Relaxed crystal structures

YAgS2 (R3m), relaxed in r2SCAN:
{"group": "R3m", "cell": {"a": 3.97, "c": 20.838}, "sites": [["Ag", "3a", 0, 0, 0], ["Y", "3a", 0, 0, 0.1489], ["S", "3a", 0, 0, 0.4036], ["S", "3a", 0, 0, 0.8827]]}

LaAuS2 (R-3m), relaxed in r2SCAN:
{"group": "R-3m", "cell": {"a": 4.453, "c": 21.787}, "sites": [["Au", "3a", 0, 0, 0], ["La", "3b", 0, 0, 0.5], ["S", "6c", 0, 0, 0.1047]]}
